Relaxed structures from a DFT study of Th at the Σ11 (113)[1-10] symmetric tilt grain boundary in fcc Ir

They can include metastable forms and reference structures, such as a clean host or a free molecule. Learned potentials proposed many of the starting structures, and made any amorphous part.

A periodic cell (Ir153Th), relaxed in r2SCAN with the first 21 atoms held:
154
Lattice="9.5158 -4.5086 0 0 9.0173 0 0 0 25.7641" pbc="T T T"
Ir 7.477 -2.276 0
Ir 0.68 2.233 0
Ir 3.399 2.233 0
Ir 6.117 2.233 0
Ir 8.836 2.233 0
Ir 2.039 6.741 0
Ir 4.758 6.741 0
Ir 2.039 0.203 1.291
Ir 4.758 0.203 1.291
Ir 7.477 0.203 1.291
Ir 0.68 4.712 1.291
Ir 3.399 4.712 1.291
Ir 6.117 4.712 1.291
Ir 8.836 4.712 1.291
Ir 2.039 0.203 24.473
Ir 4.758 0.203 24.473
Ir 7.477 0.203 24.473
Ir 0.68 4.712 24.473
Ir 3.399 4.712 24.473
Ir 6.117 4.712 24.473
Ir 8.836 4.712 24.473
Ir 6.12 -1.838 2.334
Ir 8.839 -1.838 2.336
Ir 2.042 2.671 2.334
Ir 4.76 2.672 2.335
Ir 7.478 2.672 2.336
Ir 0.681 7.178 2.335
Ir 3.401 7.179 2.336
Ir 0.677 0.623 3.543
Ir 3.397 0.622 3.545
Ir 6.118 0.623 3.542
Ir 8.832 0.623 3.545
Ir 2.039 5.131 3.549
Ir 4.756 5.131 3.548
Ir 7.479 5.132 3.545
Ir 4.758 -1.434 4.679
Ir 7.477 -1.433 4.676
Ir 0.68 3.077 4.679
Ir 3.398 3.074 4.682
Ir 6.116 3.077 4.681
Ir 8.835 3.074 4.676
Ir 2.038 7.583 4.678
Ir 8.835 -3.478 5.845
Ir 2.041 1.03 5.842
Ir 4.758 1.029 5.842
Ir 7.48 1.031 5.846
Ir 0.681 5.539 5.846
Ir 3.4 5.537 5.849
Ir 6.118 5.538 5.846
Ir 3.398 -1.025 6.993
Ir 6.117 -1.02 6.986
Ir 8.832 -1.013 6.995
Ir 2.037 3.487 6.998
Ir 4.759 3.488 6.997
Ir 7.479 3.495 6.994
Ir 0.678 7.998 6.986
Ir 0.652 1.442 8.119
Ir 6.147 1.441 8.121
Ir 7.477 -3.064 8.167
Ir 3.399 1.439 8.15
Ir 8.838 1.445 8.166
Ir 2.034 5.95 8.16
Ir 4.765 5.951 8.161
Ir 2.035 -0.616 9.29
Ir 4.765 -0.616 9.289
Ir 7.475 -0.606 9.313
Ir 0.674 3.906 9.303
Ir 3.4 3.881 9.32
Ir 6.126 3.907 9.303
Ir 8.842 3.902 9.313
Ir 1.999 1.846 10.426
Ir 4.796 1.846 10.426
Ir 6.142 -2.622 10.502
Ir 8.832 -2.648 10.514
Ir 7.479 1.861 10.515
Ir 3.397 6.291 10.463
Ir 0.654 6.394 10.502
Ir 3.399 -0.327 11.541
Ir 0.701 -0.169 11.584
Ir 6.096 -0.169 11.584
Ir 8.826 -0.182 11.583
Ir 7.486 4.327 11.582
Ir 2.019 4.352 11.569
Ir 4.778 4.352 11.569
Ir 4.773 -2.242 12.879
Ir 7.428 -2.223 12.88
Th 3.4 2.115 12.882
Ir 0.563 2.315 12.879
Ir 6.239 2.314 12.881
Ir 8.89 2.286 12.881
Ir 2.029 6.778 12.88
Ir 3.401 -0.331 14.221
Ir 0.704 -0.172 14.18
Ir 6.098 -0.171 14.179
Ir 8.829 -0.184 14.182
Ir 7.489 4.325 14.181
Ir 2.021 4.35 14.194
Ir 4.78 4.351 14.194
Ir 8.833 -2.649 15.247
Ir 7.48 1.859 15.248
Ir 6.143 -2.624 15.26
Ir 2.001 1.846 15.337
Ir 4.798 1.844 15.338
Ir 3.398 6.289 15.3
Ir 0.655 6.392 15.26
Ir 3.4 3.88 16.444
Ir 8.841 3.902 16.45
Ir 2.035 -0.616 16.474
Ir 4.764 -0.617 16.473
Ir 7.474 -0.607 16.451
Ir 0.674 3.906 16.461
Ir 6.126 3.906 16.46
Ir 7.477 -3.064 17.596
Ir 0.651 1.441 17.642
Ir 3.398 1.439 17.614
Ir 6.146 1.441 17.643
Ir 8.837 1.444 17.596
Ir 4.764 5.949 17.602
Ir 2.033 5.95 17.603
Ir 3.399 -1.027 18.77
Ir 6.118 -1.021 18.778
Ir 8.833 -1.013 18.769
Ir 2.038 3.486 18.766
Ir 4.76 3.487 18.766
Ir 7.481 3.496 18.77
Ir 0.679 7.996 18.777
Ir 8.836 -3.479 19.917
Ir 2.042 1.028 19.921
Ir 4.758 1.029 19.921
Ir 7.48 1.03 19.918
Ir 0.681 5.539 19.918
Ir 3.4 5.535 19.914
Ir 6.118 5.538 19.916
Ir 4.761 -1.436 21.085
Ir 7.48 -1.436 21.088
Ir 0.683 3.076 21.084
Ir 3.401 3.072 21.081
Ir 6.119 3.076 21.083
Ir 8.837 3.073 21.087
Ir 2.041 7.582 21.085
Ir 0.678 0.621 22.221
Ir 3.399 0.621 22.218
Ir 6.12 0.622 22.22
Ir 8.834 0.621 22.218
Ir 2.041 5.13 22.215
Ir 4.757 5.13 22.215
Ir 7.48 5.131 22.219
Ir 6.12 -1.839 23.428
Ir 8.839 -1.837 23.428
Ir 2.041 2.671 23.429
Ir 4.76 2.671 23.429
Ir 7.477 2.671 23.428
Ir 0.681 7.178 23.429
Ir 3.401 7.18 23.427

A periodic cell (Ir153Th), relaxed in r2SCAN with the first 21 atoms held:
154
Lattice="9.5158 -4.5086 0 0 9.0173 0 0 0 25.7641" pbc="T T T"
Ir 7.477 -2.276 0
Ir 0.68 2.233 0
Ir 3.399 2.233 0
Ir 6.117 2.233 0
Ir 8.836 2.233 0
Ir 2.039 6.741 0
Ir 4.758 6.741 0
Ir 2.039 0.203 1.291
Ir 4.758 0.203 1.291
Ir 7.477 0.203 1.291
Ir 0.68 4.712 1.291
Ir 3.399 4.712 1.291
Ir 6.117 4.712 1.291
Ir 8.836 4.712 1.291
Ir 2.039 0.203 24.473
Ir 4.758 0.203 24.473
Ir 7.477 0.203 24.473
Ir 0.68 4.712 24.473
Ir 3.399 4.712 24.473
Ir 6.117 4.712 24.473
Ir 8.836 4.712 24.473
Ir 6.121 -1.834 2.341
Ir 8.838 -1.837 2.333
Ir 2.041 2.672 2.336
Ir 4.761 2.671 2.332
Ir 7.477 2.673 2.34
Ir 0.681 7.18 2.336
Ir 3.402 7.18 2.335
Ir 0.68 0.626 3.546
Ir 3.396 0.626 3.546
Ir 6.115 0.626 3.543
Ir 8.836 0.626 3.546
Ir 4.756 5.134 3.547
Ir 7.478 5.134 3.542
Ir 2.039 5.134 3.551
Ir 4.755 -1.43 4.678
Ir 7.479 -1.43 4.682
Ir 0.682 3.08 4.681
Ir 3.394 3.08 4.68
Ir 6.113 3.08 4.682
Ir 8.837 3.079 4.678
Ir 2.039 7.587 4.682
Ir 8.841 -3.471 5.844
Ir 4.755 1.036 5.843
Ir 7.476 1.039 5.844
Ir 6.12 5.548 5.844
Ir 2.04 1.035 5.852
Ir 0.681 5.543 5.851
Ir 3.4 5.543 5.852
Ir 3.398 -1.015 6.994
Ir 6.112 -1.011 6.985
Ir 8.811 -1.015 6.967
Ir 2.038 3.5 7.009
Ir 4.781 3.493 6.966
Ir 7.481 3.497 6.984
Ir 0.677 8.002 6.994
Ir 7.478 -3.055 8.168
Ir 0.682 1.454 8.162
Ir 3.399 1.455 8.164
Ir 6.117 1.453 8.167
Ir 8.832 1.455 8.164
Ir 2.04 5.957 8.184
Ir 4.765 5.963 8.165
Ir 2.041 -0.633 9.292
Ir 4.774 -0.568 9.281
Ir 7.466 -0.598 9.294
Ir 0.656 3.895 9.276
Ir 3.426 3.895 9.275
Ir 6.131 3.91 9.294
Ir 8.823 3.941 9.282
Ir 6.132 -2.647 10.522
Ir 8.845 -2.639 10.52
Ir 2.038 1.793 10.5
Ir 4.747 1.869 10.519
Ir 7.459 1.861 10.522
Ir 0.63 6.418 10.475
Ir 3.446 6.418 10.472
Ir 0.666 -0.189 11.578
Ir 3.411 -0.19 11.579
Ir 6.077 -0.182 11.585
Ir 8.738 -0.197 11.587
Ir 4.856 4.311 11.584
Ir 7.516 4.327 11.585
Th 2.04 4.34 11.775
Ir 4.743 -2.235 12.874
Ir 7.453 -2.233 12.891
Ir 0.59 2.152 12.918
Ir 3.492 2.153 12.918
Ir 6.144 2.276 12.89
Ir 8.855 2.274 12.873
Ir 2.041 6.944 12.922
Ir 0.669 -0.2 14.214
Ir 3.414 -0.2 14.213
Ir 6.117 -0.207 14.18
Ir 8.862 -0.209 14.179
Ir 4.734 4.3 14.178
Ir 7.48 4.302 14.18
Ir 2.041 4.342 14.387
Ir 6.116 -2.67 15.23
Ir 7.477 1.839 15.23
Ir 8.827 -2.661 15.258
Ir 2.038 1.837 15.251
Ir 4.767 1.849 15.259
Ir 0.659 6.364 15.263
Ir 3.418 6.364 15.265
Ir 2.04 -0.62 16.469
Ir 4.77 -0.616 16.463
Ir 7.469 -0.616 16.454
Ir 0.643 3.867 16.519
Ir 3.438 3.868 16.519
Ir 6.127 3.893 16.455
Ir 8.826 3.893 16.464
Ir 7.469 -3.066 17.599
Ir 0.674 1.431 17.603
Ir 3.403 1.43 17.602
Ir 6.125 1.442 17.6
Ir 8.83 1.438 17.596
Ir 2.039 5.942 17.601
Ir 4.765 5.948 17.597
Ir 3.399 -1.027 18.764
Ir 6.118 -1.022 18.767
Ir 8.829 -1.026 18.776
Ir 2.04 3.48 18.78
Ir 4.766 3.483 18.776
Ir 7.477 3.487 18.767
Ir 0.679 7.991 18.765
Ir 8.834 -3.484 19.915
Ir 2.04 1.022 19.916
Ir 4.763 1.025 19.915
Ir 7.479 1.026 19.919
Ir 0.681 5.533 19.917
Ir 3.4 5.533 19.916
Ir 6.118 5.533 19.918
Ir 4.761 -1.438 21.081
Ir 7.475 -1.438 21.088
Ir 0.679 3.069 21.087
Ir 3.403 3.07 21.087
Ir 6.122 3.07 21.088
Ir 8.836 3.07 21.081
Ir 2.04 7.579 21.083
Ir 0.68 0.619 22.215
Ir 3.4 0.619 22.215
Ir 6.117 0.619 22.218
Ir 8.837 0.619 22.217
Ir 2.04 5.129 22.215
Ir 4.758 5.129 22.217
Ir 7.477 5.128 22.218
Ir 6.118 -1.84 23.434
Ir 8.838 -1.839 23.429
Ir 2.041 2.67 23.428
Ir 4.76 2.669 23.429
Ir 7.48 2.669 23.435
Ir 0.681 7.179 23.427
Ir 3.4 7.179 23.427

A periodic cell (Ir153Th), relaxed in r2SCAN with the first 21 atoms held:
154
Lattice="9.5158 -4.5086 0 0 9.0173 0 0 0 25.7641" pbc="T T T"
Ir 7.477 -2.276 0
Ir 0.68 2.233 0
Ir 3.399 2.233 0
Ir 6.117 2.233 0
Ir 8.836 2.233 0
Ir 2.039 6.741 0
Ir 4.758 6.741 0
Ir 2.039 0.203 1.291
Ir 4.758 0.203 1.291
Ir 7.477 0.203 1.291
Ir 0.68 4.712 1.291
Ir 3.399 4.712 1.291
Ir 6.117 4.712 1.291
Ir 8.836 4.712 1.291
Ir 2.039 0.203 24.473
Ir 4.758 0.203 24.473
Ir 7.477 0.203 24.473
Ir 0.68 4.712 24.473
Ir 3.399 4.712 24.473
Ir 6.117 4.712 24.473
Ir 8.836 4.712 24.473
Ir 6.118 -1.838 2.33
Ir 8.838 -1.837 2.336
Ir 2.042 2.669 2.336
Ir 4.761 2.671 2.336
Ir 7.48 2.67 2.33
Ir 0.683 7.179 2.336
Ir 3.4 7.179 2.336
Ir 0.679 0.622 3.546
Ir 3.397 0.622 3.545
Ir 6.116 0.623 3.547
Ir 8.837 0.622 3.546
Ir 2.039 5.131 3.549
Ir 4.756 5.131 3.546
Ir 7.477 5.131 3.547
Ir 4.757 -1.434 4.677
Ir 7.475 -1.429 4.68
Ir 0.679 3.072 4.681
Ir 3.399 3.074 4.681
Ir 6.118 3.08 4.679
Ir 8.836 3.074 4.678
Ir 2.039 7.58 4.687
Ir 8.813 -3.483 5.816
Ir 2.041 1.029 5.847
Ir 4.783 1.025 5.818
Ir 7.481 1.032 5.849
Ir 0.678 5.537 5.85
Ir 3.404 5.537 5.85
Ir 6.116 5.541 5.849
Ir 3.4 -1.02 6.997
Ir 6.121 -1.02 7.001
Ir 8.831 -1.015 6.996
Ir 2.038 3.483 7.01
Ir 4.76 3.493 6.996
Ir 7.471 3.489 7.002
Ir 0.676 7.997 6.997
Ir 0.65 1.432 8.118
Ir 3.432 1.431 8.12
Ir 7.473 -3.064 8.169
Ir 6.124 1.444 8.171
Ir 8.818 1.476 8.161
Ir 2.042 5.922 8.15
Ir 4.779 5.985 8.161
Ir 2.042 -0.668 9.296
Ir 4.757 -0.601 9.321
Ir 7.471 -0.61 9.321
Ir 0.641 3.938 9.275
Ir 3.442 3.937 9.278
Ir 6.127 3.899 9.321
Ir 8.84 3.908 9.321
Ir 6.065 -2.667 10.548
Ir 8.734 -2.676 10.526
Ir 4.856 1.833 10.525
Ir 7.525 1.843 10.548
Ir 0.673 6.343 10.521
Ir 3.401 6.342 10.521
Th 2.037 1.861 10.623
Ir 3.465 -0.296 11.622
Ir 6.135 -0.209 11.602
Ir 8.851 -0.222 11.597
Ir 4.742 4.286 11.6
Ir 7.458 4.3 11.602
Ir 0.612 8.721 11.623
Ir 2.038 4.424 11.654
Ir 7.479 -2.228 12.905
Ir 8.822 2.223 12.936
Ir 6.121 2.279 12.906
Ir 4.778 6.736 12.936
Ir 2.042 6.827 12.937
Ir 0.643 2.323 13.034
Ir 3.44 2.32 13.033
Ir 0.673 -0.181 14.195
Ir 3.41 -0.179 14.194
Ir 6.12 -0.197 14.19
Ir 8.821 -0.181 14.198
Ir 2.041 4.315 14.221
Ir 4.778 4.329 14.198
Ir 7.479 4.312 14.189
Ir 6.121 -2.661 15.261
Ir 8.812 -2.673 15.298
Ir 2.04 1.844 15.271
Ir 4.784 1.835 15.298
Ir 7.474 1.848 15.259
Ir 0.678 6.361 15.253
Ir 3.402 6.362 15.252
Ir 2.04 -0.614 16.461
Ir 4.763 -0.616 16.468
Ir 7.477 -0.608 16.47
Ir 0.677 3.897 16.473
Ir 3.404 3.897 16.473
Ir 6.12 3.901 16.47
Ir 8.833 3.892 16.467
Ir 7.474 -3.062 17.605
Ir 0.678 1.441 17.608
Ir 3.401 1.442 17.607
Ir 6.121 1.447 17.606
Ir 8.838 1.445 17.604
Ir 2.039 5.954 17.602
Ir 4.757 5.954 17.603
Ir 3.399 -1.019 18.768
Ir 6.118 -1.018 18.772
Ir 8.836 -1.019 18.772
Ir 2.04 3.49 18.768
Ir 4.76 3.489 18.772
Ir 7.478 3.49 18.772
Ir 0.681 7.998 18.767
Ir 8.836 -3.48 19.922
Ir 2.041 1.03 19.916
Ir 4.761 1.028 19.922
Ir 7.478 1.029 19.92
Ir 0.681 5.538 19.916
Ir 3.401 5.538 19.915
Ir 6.119 5.539 19.918
Ir 4.76 -1.436 21.084
Ir 7.479 -1.435 21.084
Ir 0.682 3.073 21.084
Ir 3.4 3.074 21.084
Ir 6.12 3.075 21.085
Ir 8.839 3.073 21.084
Ir 2.041 7.583 21.081
Ir 0.68 0.622 22.218
Ir 3.399 0.622 22.218
Ir 6.118 0.622 22.217
Ir 8.84 0.622 22.219
Ir 2.039 5.131 22.216
Ir 4.756 5.13 22.218
Ir 7.477 5.131 22.217
Ir 6.119 -1.838 23.43
Ir 8.839 -1.837 23.43
Ir 2.042 2.671 23.429
Ir 4.76 2.671 23.429
Ir 7.48 2.671 23.43
Ir 0.683 7.179 23.429
Ir 3.4 7.179 23.428

A periodic cell (Ir153Th), relaxed in r2SCAN with the first 21 atoms held:
154
Lattice="9.5158 -4.5086 0 0 9.0173 0 0 0 25.7641" pbc="T T T"
Ir 7.477 -2.276 0
Ir 0.68 2.233 0
Ir 3.399 2.233 0
Ir 6.117 2.233 0
Ir 8.836 2.233 0
Ir 2.039 6.741 0
Ir 4.758 6.741 0
Ir 2.039 0.203 1.291
Ir 4.758 0.203 1.291
Ir 7.477 0.203 1.291
Ir 0.68 4.712 1.291
Ir 3.399 4.712 1.291
Ir 6.117 4.712 1.291
Ir 8.836 4.712 1.291
Ir 2.039 0.203 24.473
Ir 4.758 0.203 24.473
Ir 7.477 0.203 24.473
Ir 0.68 4.712 24.473
Ir 3.399 4.712 24.473
Ir 6.117 4.712 24.473
Ir 8.836 4.712 24.473
Ir 6.118 -1.836 2.336
Ir 8.837 -1.836 2.336
Ir 2.042 2.671 2.334
Ir 4.758 2.67 2.332
Ir 7.479 2.672 2.336
Ir 0.683 7.181 2.335
Ir 3.401 7.179 2.336
Ir 0.681 0.624 3.544
Ir 6.114 0.624 3.545
Ir 8.832 0.633 3.548
Ir 7.478 5.141 3.548
Ir 3.398 0.62 3.551
Ir 2.039 5.131 3.55
Ir 4.757 5.132 3.55
Ir 0.652 3.075 4.643
Ir 6.143 3.075 4.643
Ir 4.759 -1.434 4.682
Ir 7.474 -1.428 4.684
Ir 3.398 3.076 4.674
Ir 8.838 3.08 4.684
Ir 2.036 7.583 4.682
Ir 2.039 1.032 5.849
Ir 4.76 1.032 5.849
Ir 8.838 -3.471 5.859
Ir 7.477 1.037 5.858
Ir 3.399 5.537 5.866
Ir 0.674 5.551 5.85
Ir 6.126 5.55 5.852
Ir 1.994 3.479 6.938
Ir 4.801 3.478 6.938
Ir 3.397 -1.056 6.984
Ir 6.135 -0.975 6.99
Ir 8.827 -1.011 7
Ir 7.484 3.497 6.999
Ir 0.66 8.043 6.992
Ir 3.401 1.365 8.15
Ir 7.49 -3.053 8.184
Ir 0.692 1.461 8.192
Ir 6.107 1.461 8.194
Ir 8.824 1.455 8.184
Ir 1.998 6.011 8.153
Ir 4.801 6.012 8.154
Ir 2.036 -0.607 9.34
Ir 4.763 -0.608 9.339
Ir 7.43 -0.611 9.329
Ir 0.585 3.901 9.327
Ir 6.215 3.901 9.326
Ir 8.885 3.898 9.33
Th 3.399 3.893 9.366
Ir 6.114 -2.679 10.542
Ir 0.681 6.339 10.541
Ir 8.827 -2.668 10.553
Ir 1.99 1.797 10.621
Ir 4.805 1.797 10.621
Ir 7.482 1.84 10.552
Ir 3.397 6.425 10.62
Ir 0.663 -0.243 11.629
Ir 6.133 -0.243 11.629
Ir 8.81 -0.201 11.615
Ir 7.502 4.306 11.617
Ir 3.397 -0.158 11.652
Ir 1.944 4.349 11.707
Ir 4.854 4.351 11.708
Ir 4.769 -2.218 12.919
Ir 7.474 -2.23 12.904
Ir 0.667 2.269 12.929
Ir 3.401 2.293 12.895
Ir 6.134 2.269 12.929
Ir 8.843 2.277 12.906
Ir 2.034 6.798 12.92
Ir 0.678 -0.201 14.207
Ir 3.401 -0.204 14.213
Ir 6.123 -0.201 14.207
Ir 8.839 -0.204 14.204
Ir 2.051 4.295 14.249
Ir 4.75 4.294 14.249
Ir 7.479 4.305 14.204
Ir 6.122 -2.672 15.261
Ir 8.832 -2.67 15.251
Ir 2.036 1.836 15.26
Ir 4.762 1.836 15.261
Ir 7.482 1.839 15.251
Ir 0.677 6.346 15.261
Ir 3.4 6.351 15.257
Ir 2.039 -0.62 16.466
Ir 4.761 -0.62 16.465
Ir 7.48 -0.618 16.468
Ir 0.677 3.89 16.475
Ir 3.4 3.888 16.486
Ir 6.124 3.889 16.474
Ir 8.836 3.89 16.469
Ir 7.478 -3.071 17.605
Ir 0.678 1.438 17.601
Ir 3.399 1.436 17.603
Ir 6.12 1.437 17.601
Ir 8.836 1.437 17.605
Ir 2.038 5.948 17.605
Ir 4.76 5.949 17.604
Ir 3.399 -1.025 18.77
Ir 6.119 -1.026 18.77
Ir 8.836 -1.026 18.773
Ir 2.04 3.482 18.772
Ir 4.76 3.482 18.772
Ir 7.479 3.483 18.774
Ir 0.68 7.992 18.77
Ir 8.838 -3.484 19.916
Ir 2.04 1.025 19.916
Ir 4.76 1.025 19.916
Ir 7.478 1.025 19.916
Ir 0.682 5.533 19.917
Ir 3.4 5.534 19.917
Ir 6.118 5.533 19.918
Ir 4.759 -1.438 21.082
Ir 7.478 -1.438 21.086
Ir 0.68 3.07 21.087
Ir 3.4 3.07 21.085
Ir 6.121 3.07 21.087
Ir 8.839 3.07 21.086
Ir 2.041 7.579 21.083
Ir 0.68 0.62 22.217
Ir 3.399 0.619 22.216
Ir 6.119 0.619 22.217
Ir 8.838 0.619 22.217
Ir 2.04 5.128 22.217
Ir 4.759 5.127 22.216
Ir 7.477 5.128 22.217
Ir 6.117 -1.838 23.427
Ir 8.837 -1.84 23.431
Ir 2.041 2.669 23.428
Ir 4.76 2.669 23.429
Ir 7.48 2.669 23.432
Ir 0.684 7.18 23.426
Ir 3.4 7.178 23.429

A slab (Ir153Th), relaxed in r2SCAN with the first 21 atoms held:
154
Lattice="9.5158 -4.5086 0 0 9.0173 0 0 0 37.1" pbc="T T F"
Ir 2.036 0.199 17.839
Ir 4.755 0.199 17.839
Ir 7.474 0.199 17.839
Ir 0.677 4.708 17.839
Ir 3.396 4.707 17.839
Ir 6.114 4.707 17.839
Ir 8.833 4.707 17.839
Ir 7.474 -2.278 19.133
Ir 0.677 2.231 19.133
Ir 3.396 2.231 19.133
Ir 6.114 2.231 19.133
Ir 8.833 2.231 19.133
Ir 2.036 6.739 19.133
Ir 4.755 6.739 19.133
Ir 2.036 0.206 20.416
Ir 4.755 0.206 20.416
Ir 7.474 0.206 20.416
Ir 0.677 4.715 20.416
Ir 3.396 4.715 20.416
Ir 6.114 4.715 20.416
Ir 8.833 4.715 20.416
Th 3.396 2.085 5.856
Ir 4.761 -2.215 6.474
Ir 7.447 -2.186 6.494
Ir 0.601 2.322 6.466
Ir 6.188 2.324 6.466
Ir 8.86 2.321 6.493
Ir 2.029 6.803 6.474
Ir 3.395 -0.243 7.45
Ir 8.814 -0.157 7.401
Ir 0.706 -0.148 7.363
Ir 6.082 -0.148 7.362
Ir 7.491 4.352 7.399
Ir 2.037 4.325 7.45
Ir 4.752 4.328 7.45
Ir 2.06 1.841 8.61
Ir 4.732 1.841 8.611
Ir 6.106 -2.675 8.678
Ir 8.834 -2.69 8.683
Ir 7.471 1.819 8.682
Ir 0.683 6.342 8.676
Ir 3.396 6.282 8.667
Ir 2.034 -0.599 9.799
Ir 4.758 -0.598 9.8
Ir 7.468 -0.621 9.786
Ir 0.672 3.884 9.791
Ir 3.396 3.878 9.766
Ir 6.12 3.883 9.79
Ir 8.841 3.887 9.786
Ir 7.469 -3.081 10.94
Ir 3.394 1.44 10.928
Ir 8.835 1.428 10.941
Ir 2.035 5.938 10.947
Ir 4.753 5.938 10.949
Ir 0.663 1.431 10.96
Ir 6.125 1.432 10.96
Ir 3.394 -1.022 12.091
Ir 6.11 -1.027 12.108
Ir 8.828 -1.025 12.104
Ir 2.033 3.479 12.095
Ir 4.756 3.48 12.096
Ir 7.477 3.484 12.104
Ir 0.678 7.991 12.108
Ir 8.838 -3.483 13.267
Ir 2.04 1.025 13.271
Ir 4.75 1.025 13.271
Ir 7.468 1.026 13.267
Ir 0.676 5.532 13.272
Ir 3.396 5.531 13.275
Ir 6.115 5.532 13.273
Ir 4.754 -1.44 14.426
Ir 7.473 -1.438 14.428
Ir 0.675 3.071 14.428
Ir 3.395 3.07 14.423
Ir 6.115 3.072 14.428
Ir 8.832 3.07 14.429
Ir 2.036 7.578 14.426
Ir 0.678 0.617 15.577
Ir 3.395 0.617 15.578
Ir 6.112 0.617 15.577
Ir 8.828 0.619 15.574
Ir 2.036 5.125 15.578
Ir 4.753 5.126 15.58
Ir 7.477 5.128 15.574
Ir 6.116 -1.842 16.787
Ir 8.835 -1.84 16.785
Ir 2.037 2.668 16.787
Ir 4.756 2.668 16.786
Ir 7.474 2.668 16.785
Ir 0.677 7.175 16.787
Ir 3.396 7.175 16.785
Ir 6.114 -1.837 21.469
Ir 8.834 -1.837 21.468
Ir 2.036 2.672 21.469
Ir 4.755 2.672 21.469
Ir 7.473 2.672 21.469
Ir 0.677 7.181 21.469
Ir 3.395 7.181 21.469
Ir 0.676 0.623 22.691
Ir 3.395 0.623 22.691
Ir 6.114 0.622 22.691
Ir 8.833 0.622 22.69
Ir 2.036 5.131 22.691
Ir 4.754 5.131 22.691
Ir 7.473 5.131 22.69
Ir 4.755 -1.433 23.816
Ir 7.474 -1.433 23.815
Ir 0.677 3.075 23.816
Ir 3.396 3.075 23.816
Ir 6.114 3.075 23.816
Ir 8.834 3.075 23.815
Ir 2.036 7.584 23.816
Ir 8.833 -3.481 25.005
Ir 2.036 1.027 25.005
Ir 4.755 1.027 25.005
Ir 7.474 1.027 25.005
Ir 0.676 5.536 25.005
Ir 3.396 5.536 25.005
Ir 6.114 5.536 25.005
Ir 3.394 -1.023 26.151
Ir 6.113 -1.023 26.151
Ir 8.832 -1.023 26.151
Ir 2.035 3.486 26.151
Ir 4.754 3.485 26.151
Ir 7.472 3.485 26.151
Ir 0.675 7.994 26.151
Ir 7.474 -3.071 27.312
Ir 0.677 1.438 27.312
Ir 3.396 1.438 27.312
Ir 6.114 1.438 27.312
Ir 8.833 1.438 27.312
Ir 2.036 5.947 27.312
Ir 4.755 5.947 27.312
Ir 2.036 -0.642 28.427
Ir 4.755 -0.642 28.427
Ir 7.474 -0.642 28.428
Ir 0.677 3.867 28.428
Ir 3.396 3.867 28.427
Ir 6.114 3.867 28.428
Ir 8.833 3.867 28.428
Ir 6.112 -2.633 29.717
Ir 8.831 -2.633 29.717
Ir 2.034 1.876 29.717
Ir 4.753 1.876 29.717
Ir 7.472 1.876 29.717
Ir 0.675 6.385 29.717
Ir 3.393 6.385 29.717
Ir 0.677 -0.148 30.604
Ir 3.396 -0.148 30.604
Ir 6.114 -0.148 30.604
Ir 8.833 -0.148 30.604
Ir 2.036 4.36 30.604
Ir 4.755 4.36 30.604
Ir 7.474 4.36 30.604
